Relaxed point defects in Er3Cu3Sb4 (I-43d)

Each is one defect in a periodic cell, named by the atoms that it adds and removes. Nearby atoms may have rearranged, and its site needn't be the most stable one. Unless it was free, the lattice is the bulk crystal's, which may come from another functional.

One Sb vacancy (Cu18Er18Sb23, charge +3), relaxed in r2SCAN:
59
Lattice="0 -9.489 0 0 0 9.489 -14.2335 -4.7445 4.7445" pbc="T T T"
Sb -0.69 -5.623 0.797
Er -0.004 -2.478 1.24
Sb -3.077 -1.628 1.603
Er -5.986 -9.492 2.38
Er -3.596 -4.744 2.373
Cu -1.257 -9.511 2.451
Sb -3.113 -7.856 3.095
Sb -6.401 -6.341 3.141
Er -9.436 -7.154 3.531
Cu -4.732 -2.353 3.54
Er -0.034 -7.1 3.729
Sb -8.745 -10.231 3.983
Sb -10.402 -3.984 4.05
Sb -0.767 -4.012 4.004
Er -11.823 -10.491 4.705
Cu -11.753 -6.035 4.693
Cu -2.409 -5.923 4.746
Er -7.15 -3.534 4.746
Cu -7.094 -8.299 4.761
Er -2.404 -1.201 4.795
Sb -5.463 -10.226 5.49
Sb -4.004 -3.971 5.502
Cu -9.514 -11.856 5.899
Cu -0.005 -2.352 5.887
Er -4.757 -7.097 5.978
Sb -11.136 -7.871 6.392
Sb -1.623 -7.875 6.386
Sb -7.839 -6.365 6.372
Er -8.297 -9.499 7.103
Er -10.503 -4.796 7.139
Cu -5.934 -4.706 7.111
Er -1.217 -4.715 7.099
Cu -13.058 -9.532 7.16
Cu -3.545 -9.499 7.155
Sb -11.162 -11.16 7.809
Sb -7.865 -3.102 7.839
Sb -1.535 -1.566 7.929
Cu -9.451 -7.147 8.309
Er -4.724 -2.369 8.341
Sb -13.469 -5.438 8.573
Sb -4.011 -5.487 8.746
Sb -5.51 -8.748 8.753
Cu -11.824 -13.071 9.439
Cu -7.107 -10.692 9.476
Er -11.85 -8.308 9.477
Er -2.467 -8.229 9.464
Er -7.133 -5.897 9.501
Cu -2.313 -3.606 9.504
Sb -8.73 -8.753 10.226
Sb -10.236 -5.517 10.234
Er -9.492 -11.863 10.62
Cu -4.774 -7.115 10.698
Sb -12.568 -11.145 11.11
Sb -6.407 -3.124 11.135
Er -12.985 -4.762 11.74
Cu -10.666 -9.487 11.81
Cu -8.373 -4.731 11.901
Sb -12.633 -7.859 12.563
Cu -14.227 -11.773 12.99

One Sb vacancy (Cu18Er18Sb23, charge +1), loosely relaxed in r2SCAN:
59
Lattice="0 -9.489 0 0 0 9.489 -14.2335 -4.7445 4.7445" pbc="T T T"
Sb -0.706 -5.597 0.775
Sb -3.08 -1.606 1.599
Er -5.968 -9.489 2.369
Cu -1.195 -9.474 2.428
Er -3.586 -4.737 2.361
Sb -3.104 -7.856 3.119
Sb -6.376 -6.362 3.115
Cu -4.722 -2.353 3.539
Er -9.469 -7.114 3.555
Er -0.033 -7.102 3.69
Sb -8.752 -10.227 3.984
Sb -10.356 -3.971 3.993
Sb -0.771 -4.002 3.994
Er -11.871 -10.565 4.704
Cu -11.83 -5.943 4.722
Cu -2.4 -5.911 4.746
Er -7.144 -3.529 4.726
Cu -7.096 -8.297 4.753
Er -2.386 -1.197 4.772
Sb -5.473 -10.228 5.482
Sb -3.999 -3.97 5.502
Cu -9.514 -11.871 5.894
Cu -0.006 -2.371 5.896
Er -14.229 -7.135 5.955
Er -4.744 -7.101 5.966
Sb -1.613 -7.872 6.378
Sb -11.141 -7.847 6.37
Sb -7.848 -6.371 6.372
Cu -13.065 -9.511 7.144
Er -8.307 -9.507 7.106
Cu -3.538 -9.506 7.131
Er -10.587 -4.787 7.113
Cu -5.941 -4.718 7.11
Er -1.176 -4.73 7.129
Sb -11.166 -11.16 7.806
Sb -7.879 -3.115 7.843
Sb -1.578 -1.611 7.899
Cu -9.472 -7.139 8.306
Er -4.715 -2.387 8.303
Sb -13.454 -5.46 8.64
Sb -5.488 -8.762 8.743
Sb -4 -5.503 8.739
Cu -11.83 -13.067 9.478
Cu -7.108 -10.698 9.469
Er -11.869 -8.294 9.477
Er -2.383 -8.264 9.47
Er -7.123 -5.933 9.496
Cu -2.326 -3.594 9.51
Sb -8.732 -8.75 10.231
Sb -10.242 -5.515 10.251
Er -9.502 -11.868 10.672
Cu -4.736 -7.144 10.679
Sb -12.582 -11.137 11.129
Sb -6.384 -3.121 11.122
Cu -10.678 -9.469 11.822
Er -13.065 -4.75 11.834
Cu -8.333 -4.741 11.898
Sb -12.632 -7.842 12.599
Cu -14.208 -11.866 13.056

One Sb vacancy (Cu18Er18Sb23, charge -1), relaxed in r2SCAN:
59
Lattice="0 -9.489 0 0 0 9.489 -14.2335 -4.7445 4.7445" pbc="T T T"
Sb -0.664 -5.557 0.693
Er -0.005 -2.231 1.207
Sb -3.12 -1.589 1.611
Er -5.948 -9.458 2.343
Cu -1.238 -9.383 2.338
Er -3.549 -4.707 2.35
Sb -3.186 -7.82 3.133
Sb -6.379 -6.327 3.072
Er -9.509 -7.07 3.515
Cu -4.749 -2.342 3.523
Er -0.094 -7.116 3.565
Sb -8.748 -10.216 3.927
Sb -10.317 -3.96 3.955
Sb -0.776 -3.977 4.005
Er -11.907 -10.545 4.626
Cu -7.117 -8.269 4.703
Cu -11.92 -5.838 4.713
Er -7.141 -3.533 4.685
Er -2.399 -1.153 4.732
Cu -2.387 -5.889 4.754
Sb -5.506 -10.212 5.482
Sb -4.005 -3.948 5.484
Cu -13.647 -13.758 5.578
Cu -9.517 -11.84 5.854
Er -4.743 -7.101 5.904
Cu -0.008 -2.353 5.919
Sb -11.136 -7.847 6.292
Sb -7.869 -6.332 6.32
Sb -1.618 -7.847 6.387
Er -10.713 -4.761 7.032
Cu -13.095 -9.453 7.106
Er -8.333 -9.47 7.052
Cu -3.552 -9.478 7.121
Cu -5.935 -4.7 7.082
Er -1.053 -4.838 7.174
Sb -11.207 -11.148 7.736
Sb -7.894 -3.093 7.809
Sb -1.585 -1.58 7.866
Cu -9.5 -7.086 8.244
Er -4.722 -2.362 8.306
Sb -5.481 -8.716 8.715
Sb -3.978 -5.465 8.708
Sb -13.519 -5.434 8.677
Cu -11.879 -13.024 9.445
Cu -7.111 -10.65 9.423
Er -11.89 -8.286 9.44
Er -7.132 -5.909 9.442
Er -2.283 -8.18 9.482
Cu -2.297 -3.546 9.491
Sb -8.738 -8.713 10.161
Sb -10.263 -5.471 10.194
Er -9.516 -11.839 10.598
Cu -4.729 -7.09 10.635
Sb -12.598 -11.085 11.104
Sb -6.38 -3.093 11.062
Cu -10.66 -9.427 11.768
Cu -8.333 -4.707 11.821
Er -13.113 -4.622 11.904
Sb -12.586 -7.791 12.559

One Sb vacancy (Cu18Er18Sb23, charge -3), relaxed in r2SCAN:
59
Lattice="0 -9.489 0 0 0 9.489 -14.2335 -4.7445 4.7445" pbc="T T T"
Sb -0.72 -5.489 0.706
Sb -3.118 -1.552 1.62
Er -5.911 -9.455 2.338
Cu -1.164 -9.384 2.314
Er -3.529 -4.693 2.328
Sb -3.162 -7.823 3.1
Sb -6.361 -6.331 3.071
Er -9.518 -7.089 3.512
Er -0.078 -7.127 3.539
Cu -4.741 -2.341 3.529
Sb -8.78 -10.237 3.949
Sb -10.316 -3.997 3.969
Sb -0.77 -3.963 4.01
Er -12.059 -10.817 4.586
Cu -7.128 -8.28 4.702
Cu -11.909 -5.913 4.728
Cu -2.393 -5.883 4.722
Er -7.145 -3.522 4.679
Er -2.369 -1.128 4.722
Cu -13.617 -13.672 5.383
Sb -5.511 -10.215 5.476
Sb -4.005 -3.948 5.478
Cu -9.521 -11.879 5.87
Er -4.753 -7.095 5.889
Er -14.199 -6.964 6.015
Cu -0.004 -2.323 5.96
Sb -11.108 -7.917 6.318
Sb -7.879 -6.328 6.32
Sb -1.638 -7.819 6.352
Er -10.835 -4.799 7.027
Cu -13.088 -9.481 7.091
Er -8.362 -9.472 7.06
Cu -3.549 -9.446 7.111
Cu -5.94 -4.696 7.08
Er -1.084 -4.79 7.169
Sb -11.207 -11.18 7.74
Sb -7.896 -3.097 7.82
Sb -1.604 -1.543 7.874
Cu -9.496 -7.079 8.251
Er -4.727 -2.329 8.287
Sb -5.486 -8.694 8.704
Sb -13.528 -5.44 8.746
Sb -3.973 -5.44 8.701
Cu -7.113 -10.643 9.428
Er -11.894 -8.277 9.432
Er -7.123 -5.921 9.448
Cu -11.876 -13.046 9.484
Er -2.098 -8.126 9.472
Cu -2.308 -3.48 9.493
Sb -8.748 -8.715 10.173
Sb -10.248 -5.479 10.21
Er -9.522 -11.848 10.616
Cu -4.694 -7.095 10.605
Sb -12.609 -11.051 11.054
Sb -6.365 -3.093 11.058
Cu -10.677 -9.445 11.798
Cu -8.315 -4.709 11.832
Er -13.133 -4.543 12.049
Sb -12.601 -7.835 12.573

One Sb vacancy (Cu18Er18Sb23, charge -2, atomic moments summing to 0.6 μB), loosely relaxed in r2SCAN:
59
Lattice="0 -9.489 0 0 0 9.489 -14.2335 -4.7445 4.7445" pbc="T T T"
Sb -0.707 -5.525 0.704
Sb -3.122 -1.572 1.618
Er -5.931 -9.462 2.342
Cu -1.2 -9.387 2.325
Er -3.544 -4.702 2.34
Sb -3.175 -7.822 3.114
Sb -6.376 -6.338 3.07
Er -9.513 -7.087 3.512
Er -0.089 -7.125 3.548
Cu -4.746 -2.345 3.529
Sb -8.767 -10.234 3.939
Sb -10.315 -3.989 3.964
Sb -0.774 -3.969 4.011
Er -11.996 -10.712 4.6
Cu -7.124 -8.283 4.705
Cu -11.908 -5.89 4.722
Cu -2.392 -5.888 4.737
Er -7.143 -3.536 4.682
Er -2.385 -1.14 4.728
Cu -13.633 -13.726 5.471
Sb -5.514 -10.222 5.484
Sb -4.005 -3.951 5.484
Cu -9.517 -11.867 5.863
Er -4.751 -7.103 5.896
Cu -0.007 -2.334 5.945
Er -14.221 -6.974 5.986
Sb -11.123 -7.894 6.304
Sb -7.874 -6.337 6.322
Sb -1.634 -7.834 6.372
Er -10.776 -4.787 7.031
Cu -13.096 -9.473 7.097
Er -8.351 -9.477 7.058
Cu -3.557 -9.466 7.117
Cu -5.939 -4.704 7.082
Er -1.072 -4.819 7.177
Sb -11.208 -11.171 7.738
Sb -7.895 -3.099 7.816
Sb -1.6 -1.564 7.872
Cu -9.5 -7.09 8.249
Er -4.73 -2.349 8.298
Sb -5.484 -8.707 8.712
Sb -3.978 -5.457 8.705
Sb -13.523 -5.442 8.715
Cu -7.113 -10.649 9.427
Er -11.894 -8.287 9.438
Er -7.129 -5.919 9.446
Cu -11.88 -13.038 9.466
Er -2.198 -8.156 9.475
Cu -2.312 -3.512 9.492
Sb -8.743 -8.719 10.172
Sb -10.256 -5.479 10.203
Er -9.522 -11.848 10.607
Cu -4.715 -7.096 10.62
Sb -12.61 -11.063 11.066
Sb -6.376 -3.094 11.064
Cu -10.671 -9.443 11.786
Cu -8.325 -4.712 11.826
Er -13.123 -4.575 11.992
Sb -12.597 -7.822 12.569

One Sb vacancy (Cu18Er18Sb23, atomic moments summing to 0.6 μB), relaxed in r2SCAN:
59
Lattice="0 -9.489 0 0 0 9.489 -14.2335 -4.7445 4.7445" pbc="T T T"
Sb -0.672 -5.572 0.7
Er -0.011 -2.309 1.2
Sb -3.111 -1.585 1.589
Er -5.96 -9.452 2.336
Cu -1.216 -9.411 2.342
Er -3.556 -4.709 2.351
Sb -3.15 -7.82 3.108
Sb -6.381 -6.321 3.076
Er -9.498 -7.076 3.514
Cu -4.745 -2.334 3.515
Er -0.07 -7.094 3.624
Sb -8.76 -10.196 3.94
Sb -10.335 -3.951 3.971
Sb -0.773 -3.976 4.009
Er -11.918 -10.551 4.63
Cu -7.113 -8.26 4.703
Cu -11.889 -5.874 4.709
Cu -2.397 -5.888 4.748
Er -7.148 -3.51 4.688
Er -2.401 -1.151 4.732
Cu -13.608 -13.773 5.548
Sb -5.503 -10.206 5.462
Sb -4.006 -3.944 5.481
Cu -9.52 -11.826 5.858
Er -4.747 -7.088 5.911
Cu -0.016 -2.346 5.912
Sb -11.142 -7.842 6.31
Sb -7.865 -6.331 6.324
Sb -1.624 -7.849 6.383
Cu -13.091 -9.464 7.113
Er -8.325 -9.465 7.059
Cu -3.563 -9.478 7.103
Er -10.669 -4.749 7.058
Cu -5.94 -4.697 7.082
Er -1.069 -4.84 7.168
Sb -11.202 -11.141 7.743
Sb -7.891 -3.084 7.809
Sb -1.594 -1.582 7.861
Cu -9.497 -7.085 8.25
Er -4.722 -2.359 8.286
Sb -5.48 -8.716 8.716
Sb -3.988 -5.464 8.707
Sb -13.501 -5.426 8.67
Cu -7.111 -10.649 9.426
Er -11.889 -8.279 9.442
Er -2.315 -8.193 9.448
Er -7.136 -5.903 9.448
Cu -11.867 -13.021 9.453
Cu -2.31 -3.558 9.486
Sb -8.741 -8.71 10.166
Sb -10.263 -5.469 10.202
Er -9.515 -11.826 10.591
Cu -4.732 -7.091 10.638
Sb -12.601 -11.086 11.109
Sb -6.388 -3.088 11.071
Cu -10.666 -9.43 11.771
Cu -8.342 -4.702 11.829
Er -13.13 -4.631 11.885
Sb -12.605 -7.801 12.559

One Sb vacancy (Cu18Er18Sb23, charge +2, atomic moments summing to 0.6 μB), relaxed in r2SCAN:
59
Lattice="0 -9.489 0 0 0 9.489 -14.2335 -4.7445 4.7445" pbc="T T T"
Sb -0.691 -5.605 0.78
Er -0.001 -2.436 1.225
Sb -3.083 -1.621 1.597
Er -5.977 -9.492 2.375
Er -3.592 -4.74 2.368
Cu -1.245 -9.503 2.45
Sb -3.111 -7.856 3.109
Sb -6.385 -6.351 3.128
Er -9.451 -7.133 3.541
Cu -4.727 -2.354 3.541
Er -0.036 -7.101 3.711
Sb -8.75 -10.224 3.986
Sb -10.366 -3.976 4.024
Sb -0.767 -4.007 3.999
Er -11.846 -10.532 4.701
Cu -11.786 -5.977 4.711
Cu -2.405 -5.916 4.747
Er -7.144 -3.531 4.735
Cu -7.093 -8.297 4.757
Er -2.401 -1.207 4.794
Sb -5.47 -10.228 5.488
Sb -4 -3.972 5.504
Cu -9.509 -11.861 5.897
Cu -0.002 -2.361 5.891
Er -4.749 -7.1 5.975
Sb -11.135 -7.863 6.374
Sb -1.624 -7.873 6.38
Sb -7.844 -6.366 6.37
Er -8.297 -9.503 7.104
Cu -3.544 -9.503 7.147
Er -10.535 -4.79 7.13
Cu -5.937 -4.712 7.111
Er -1.194 -4.72 7.112
Cu -13.058 -9.523 7.151
Sb -11.16 -11.159 7.809
Sb -7.871 -3.108 7.843
Sb -1.558 -1.591 7.916
Cu -9.462 -7.146 8.306
Er -4.722 -2.38 8.322
Sb -13.466 -5.443 8.607
Sb -5.5 -8.755 8.749
Sb -4.005 -5.497 8.743
Cu -11.83 -13.069 9.457
Cu -7.107 -10.696 9.473
Er -11.858 -8.306 9.477
Er -2.42 -8.246 9.464
Er -7.128 -5.917 9.498
Cu -2.322 -3.603 9.507
Sb -8.734 -8.757 10.224
Sb -10.24 -5.516 10.242
Er -9.497 -11.867 10.643
Cu -4.752 -7.133 10.689
Sb -12.583 -11.132 11.108
Sb -6.391 -3.125 11.126
Cu -10.673 -9.479 11.815
Er -13.03 -4.746 11.796
Cu -8.351 -4.735 11.899
Sb -12.634 -7.849 12.588
Cu -14.226 -11.813 13.01

One Sb vacancy (Cu18Er18Sb23, charge +3), relaxed in HSE06:
59
Lattice="0 -9.489 0 0 0 9.489 -14.2335 -4.7445 4.7445" pbc="T T T"
Sb -0.707 -5.63 0.809
Er -0.017 -2.51 1.255
Sb -3.101 -1.622 1.595
Er -5.98 -9.491 2.381
Cu -1.266 -9.514 2.448
Er -3.603 -4.738 2.379
Sb -3.13 -7.858 3.101
Sb -6.387 -6.333 3.155
Er -9.429 -7.159 3.531
Cu -4.743 -2.36 3.546
Er -0.031 -7.093 3.751
Sb -8.733 -10.242 3.98
Sb -10.406 -3.965 4.028
Sb -0.782 -4.009 3.996
Er -11.808 -10.478 4.71
Cu -11.766 -6.019 4.7
Cu -7.085 -8.306 4.754
Cu -2.412 -5.926 4.752
Er -7.138 -3.544 4.751
Er -2.426 -1.202 4.794
Sb -5.485 -10.249 5.506
Sb -4.001 -3.977 5.504
Cu -9.499 -11.848 5.902
Cu -0.011 -2.35 5.874
Er -4.756 -7.105 5.981
Sb -11.144 -7.866 6.397
Sb -1.628 -7.882 6.394
Sb -7.838 -6.372 6.368
Er -8.284 -9.5 7.104
Er -10.473 -4.789 7.133
Cu -5.931 -4.721 7.112
Er -1.214 -4.713 7.092
Cu -13.057 -9.54 7.169
Cu -3.561 -9.505 7.151
Sb -11.129 -11.139 7.825
Sb -7.856 -3.102 7.845
Sb -1.535 -1.564 7.932
Cu -9.452 -7.152 8.303
Er -4.733 -2.377 8.34
Sb -13.461 -5.438 8.564
Sb -5.515 -8.739 8.747
Sb -4.016 -5.48 8.749
Cu -11.809 -13.07 9.42
Cu -7.099 -10.682 9.48
Er -11.847 -8.321 9.478
Er -2.511 -8.216 9.45
Er -7.131 -5.894 9.5
Cu -2.325 -3.607 9.501
Sb -8.724 -8.75 10.224
Sb -10.227 -5.52 10.232
Er -9.477 -11.857 10.603
Cu -4.79 -7.103 10.702
Sb -12.556 -11.15 11.115
Sb -6.398 -3.124 11.13
Er -12.974 -4.764 11.709
Cu -10.652 -9.491 11.808
Cu -8.365 -4.728 11.897
Sb -12.633 -7.854 12.559
Cu -14.228 -11.775 12.996

One Sb vacancy (Cu18Er18Sb23, charge +2, atomic moments summing to 0.5 μB), relaxed in HSE06:
59
Lattice="0 -9.489 0 0 0 9.489 -14.2335 -4.7445 4.7445" pbc="T T T"
Sb -0.715 -5.614 0.798
Er -0.004 -2.461 1.229
Sb -3.103 -1.611 1.591
Er -5.976 -9.49 2.376
Cu -1.236 -9.506 2.435
Er -3.598 -4.737 2.374
Sb -3.118 -7.861 3.109
Sb -6.382 -6.347 3.14
Er -9.448 -7.136 3.541
Cu -4.739 -2.359 3.544
Er -0.028 -7.099 3.725
Sb -8.739 -10.236 3.982
Sb -10.357 -3.957 4.004
Sb -0.777 -4.009 3.995
Er -11.83 -10.514 4.709
Cu -11.795 -5.961 4.71
Er -7.14 -3.542 4.738
Cu -7.09 -8.304 4.751
Cu -2.403 -5.922 4.754
Er -2.412 -1.205 4.787
Sb -5.49 -10.246 5.5
Sb -4.003 -3.983 5.501
Cu -9.497 -11.85 5.905
Cu -0.004 -2.359 5.883
Er -4.752 -7.108 5.974
Sb -11.138 -7.853 6.375
Sb -1.624 -7.881 6.393
Sb -7.846 -6.372 6.364
Er -8.287 -9.501 7.106
Cu -3.562 -9.506 7.143
Er -10.511 -4.782 7.128
Cu -5.937 -4.729 7.111
Er -1.188 -4.721 7.114
Cu -13.057 -9.524 7.156
Sb -11.137 -11.139 7.826
Sb -7.865 -3.111 7.851
Sb -1.569 -1.596 7.905
Cu -9.462 -7.146 8.299
Er -4.731 -2.386 8.322
Sb -13.455 -5.448 8.601
Sb -5.507 -8.744 8.746
Sb -4.011 -5.489 8.746
Cu -11.819 -13.068 9.443
Cu -7.103 -10.686 9.478
Er -11.853 -8.308 9.478
Er -2.465 -8.235 9.455
Er -7.13 -5.914 9.498
Cu -2.332 -3.602 9.505
Sb -8.728 -8.749 10.223
Sb -10.234 -5.517 10.24
Er -9.486 -11.864 10.633
Cu -4.771 -7.117 10.696
Sb -12.57 -11.143 11.126
Sb -6.39 -3.123 11.125
Cu -10.658 -9.482 11.814
Er -13.019 -4.753 11.762
Cu -8.346 -4.735 11.89
Sb -12.629 -7.846 12.581
Cu -14.222 -11.823 13.029

One Sb vacancy (Cu18Er18Sb23, charge +1), relaxed in HSE06:
59
Lattice="0 -9.489 0 0 0 9.489 -14.2335 -4.7445 4.7445" pbc="T T T"
Sb -0.715 -5.598 0.783
Er -0.001 -2.417 1.211
Sb -3.098 -1.601 1.591
Er -5.966 -9.49 2.372
Cu -1.186 -9.484 2.397
Er -3.584 -4.741 2.368
Sb -3.105 -7.866 3.123
Sb -6.378 -6.361 3.123
Cu -4.731 -2.36 3.541
Er -9.473 -7.113 3.558
Er -0.027 -7.102 3.697
Sb -8.748 -10.226 3.983
Sb -10.323 -3.962 3.993
Sb -0.773 -4.002 3.995
Er -11.857 -10.554 4.71
Cu -7.093 -8.301 4.747
Cu -11.845 -5.903 4.727
Er -7.137 -3.539 4.727
Cu -2.392 -5.916 4.755
Er -2.393 -1.195 4.769
Sb -5.488 -10.241 5.493
Sb -3.998 -3.978 5.503
Cu -9.496 -11.853 5.905
Cu -0.004 -2.371 5.902
Er -4.745 -7.108 5.962
Sb -1.617 -7.879 6.39
Sb -11.137 -7.837 6.357
Sb -7.85 -6.37 6.363
Cu -13.059 -9.509 7.147
Er -8.294 -9.504 7.107
Cu -3.556 -9.505 7.133
Er -10.563 -4.773 7.118
Cu -5.937 -4.733 7.109
Er -1.167 -4.737 7.135
Sb -11.145 -11.142 7.825
Sb -7.871 -3.118 7.849
Sb -1.591 -1.615 7.891
Cu -9.471 -7.138 8.294
Er -4.724 -2.392 8.304
Sb -13.455 -5.463 8.64
Sb -5.503 -8.751 8.74
Sb -4.003 -5.506 8.738
Cu -11.828 -13.065 9.463
Cu -7.109 -10.692 9.476
Er -11.865 -8.291 9.478
Er -2.425 -8.252 9.461
Er -7.126 -5.932 9.494
Cu -2.337 -3.597 9.506
Sb -8.734 -8.747 10.227
Sb -10.24 -5.517 10.246
Er -9.499 -11.869 10.666
Cu -4.755 -7.131 10.689
Sb -12.59 -11.138 11.13
Sb -6.379 -3.126 11.117
Cu -10.673 -9.474 11.82
Er -13.051 -4.758 11.8
Cu -8.329 -4.741 11.885
Sb -12.627 -7.84 12.608
Cu -14.208 -11.884 13.071

One Sb vacancy (Cu18Er18Sb23, atomic moments summing to 0.6 μB), relaxed in HSE06:
59
Lattice="0 -9.489 0 0 0 9.489 -14.2335 -4.7445 4.7445" pbc="T T T"
Sb -0.69 -5.58 0.73
Er -0.015 -2.311 1.201
Sb -3.122 -1.579 1.586
Er -5.957 -9.454 2.335
Cu -1.226 -9.41 2.351
Er -3.566 -4.708 2.358
Sb -3.158 -7.819 3.109
Sb -6.385 -6.328 3.08
Er -9.497 -7.081 3.517
Cu -4.751 -2.334 3.52
Er -0.061 -7.091 3.651
Sb -8.744 -10.207 3.927
Sb -0.779 -3.977 3.997
Sb -10.331 -3.942 3.955
Er -11.916 -10.538 4.628
Cu -7.108 -8.27 4.701
Cu -11.897 -5.856 4.704
Er -7.144 -3.518 4.684
Er -2.402 -1.152 4.735
Cu -2.393 -5.89 4.761
Cu -13.601 -13.715 5.53
Sb -5.511 -10.219 5.478
Sb -4.001 -3.941 5.487
Cu -9.514 -11.82 5.848
Er -4.747 -7.093 5.912
Cu -0.012 -2.351 5.908
Sb -11.147 -7.823 6.309
Sb -7.874 -6.331 6.314
Sb -1.615 -7.853 6.393
Cu -13.083 -9.466 7.116
Er -8.319 -9.468 7.056
Cu -3.564 -9.477 7.109
Er -10.643 -4.747 7.059
Cu -5.947 -4.702 7.073
Er -1.05 -4.86 7.182
Sb -11.181 -11.143 7.753
Sb -7.898 -3.085 7.807
Sb -1.594 -1.591 7.854
Cu -9.493 -7.091 8.25
Er -4.729 -2.362 8.29
Sb -5.494 -8.709 8.706
Sb -4.004 -5.461 8.705
Sb -13.496 -5.429 8.661
Cu -11.86 -13.032 9.448
Cu -7.113 -10.647 9.425
Er -11.882 -8.284 9.442
Er -2.346 -8.182 9.441
Er -7.138 -5.898 9.448
Cu -2.323 -3.564 9.478
Sb -8.734 -8.708 10.17
Sb -10.26 -5.482 10.211
Er -9.508 -11.829 10.582
Cu -4.747 -7.084 10.641
Sb -12.59 -11.091 11.114
Sb -6.392 -3.085 11.075
Cu -10.656 -9.436 11.771
Cu -8.342 -4.704 11.829
Er -13.127 -4.635 11.855
Sb -12.595 -7.797 12.555

One Sb vacancy (Cu18Er18Sb23, charge -1), loosely relaxed in HSE06:
59
Lattice="0 -9.489 0 0 0 9.489 -14.2335 -4.7445 4.7445" pbc="T T T"
Sb -0.677 -5.56 0.714
Er -0.011 -2.229 1.208
Sb -3.14 -1.585 1.607
Er -5.948 -9.461 2.34
Cu -1.252 -9.385 2.34
Er -3.555 -4.705 2.358
Sb -3.191 -7.819 3.134
Sb -6.379 -6.33 3.08
Er -9.502 -7.078 3.511
Cu -4.76 -2.345 3.529
Er -0.09 -7.118 3.58
Sb -8.736 -10.221 3.922
Sb -10.304 -3.956 3.943
Sb -0.775 -3.981 4.004
Er -11.907 -10.538 4.626
Cu -7.108 -8.276 4.703
Cu -11.916 -5.834 4.702
Er -7.141 -3.541 4.68
Er -2.402 -1.16 4.734
Cu -2.385 -5.89 4.77
Sb -5.511 -10.222 5.496
Sb -4.005 -3.946 5.491
Cu -13.638 -13.721 5.556
Cu -9.512 -11.833 5.846
Er -4.743 -7.103 5.913
Cu -0.003 -2.354 5.921
Sb -11.138 -7.833 6.29
Sb -7.878 -6.33 6.311
Sb -1.608 -7.855 6.391
Er -10.692 -4.758 7.029
Cu -13.088 -9.45 7.108
Er -8.327 -9.472 7.051
Cu -3.551 -9.476 7.124
Cu -5.945 -4.704 7.078
Er -1.038 -4.858 7.191
Sb -11.19 -11.145 7.744
Sb -7.906 -3.094 7.813
Sb -1.583 -1.582 7.864
Cu -9.497 -7.089 8.242
Er -4.729 -2.361 8.309
Sb -5.491 -8.711 8.708
Sb -3.995 -5.455 8.71
Sb -13.522 -5.428 8.673
Cu -11.875 -13.032 9.439
Cu -7.115 -10.647 9.422
Er -11.883 -8.286 9.439
Er -7.135 -5.907 9.443
Er -2.311 -8.168 9.477
Cu -2.306 -3.549 9.484
Sb -8.732 -8.709 10.163
Sb -10.258 -5.478 10.198
Er -9.51 -11.842 10.589
Cu -4.744 -7.083 10.639
Sb -12.598 -11.085 11.1
Sb -6.384 -3.093 11.061
Cu -10.649 -9.439 11.766
Cu -8.33 -4.711 11.818
Er -13.101 -4.624 11.879
Sb -12.575 -7.798 12.555

One Sb vacancy (Cu18Er18Sb23, charge -2, atomic moments summing to 0.6 μB), relaxed in HSE06:
59
Lattice="0 -9.489 0 0 0 9.489 -14.2335 -4.7445 4.7445" pbc="T T T"
Sb -0.711 -5.511 0.727
Sb -3.141 -1.57 1.617
Er -5.93 -9.462 2.339
Cu -1.219 -9.386 2.325
Er -3.545 -4.699 2.348
Sb -3.181 -7.819 3.119
Sb -6.369 -6.337 3.082
Er -9.511 -7.101 3.506
Cu -4.758 -2.347 3.534
Er -0.085 -7.125 3.567
Sb -8.757 -10.238 3.931
Sb -10.303 -3.989 3.957
Sb -0.774 -3.975 4.001
Er -11.995 -10.697 4.597
Cu -7.119 -8.286 4.703
Cu -11.906 -5.888 4.717
Er -7.147 -3.536 4.679
Er -2.383 -1.148 4.728
Cu -2.39 -5.887 4.751
Cu -13.617 -13.693 5.464
Sb -5.513 -10.223 5.492
Sb -4.009 -3.949 5.489
Cu -9.522 -11.858 5.856
Er -4.75 -7.104 5.906
Cu -0.001 -2.338 5.942
Er -14.223 -6.973 5.99
Sb -11.114 -7.882 6.301
Sb -7.89 -6.331 6.308
Sb -1.62 -7.844 6.363
Er -10.757 -4.785 7.039
Cu -13.079 -9.468 7.099
Er -8.349 -9.478 7.052
Cu -3.549 -9.465 7.122
Cu -5.952 -4.706 7.076
Er -1.061 -4.833 7.187
Sb -11.195 -11.173 7.749
Sb -7.912 -3.101 7.818
Sb -1.592 -1.567 7.869
Cu -9.496 -7.09 8.248
Er -4.733 -2.349 8.3
Sb -5.494 -8.704 8.707
Sb -13.536 -5.438 8.709
Sb -3.992 -5.441 8.707
Cu -7.118 -10.649 9.425
Er -11.89 -8.285 9.436
Er -7.134 -5.919 9.446
Cu -11.883 -13.053 9.465
Er -2.212 -8.139 9.463
Cu -2.316 -3.512 9.488
Sb -8.744 -8.721 10.165
Sb -10.256 -5.49 10.213
Er -9.518 -11.857 10.598
Cu -4.723 -7.087 10.624
Sb -12.611 -11.077 11.077
Sb -6.379 -3.099 11.062
Cu -10.664 -9.457 11.781
Cu -8.323 -4.721 11.827
Er -13.12 -4.582 11.976
Sb -12.586 -7.83 12.562
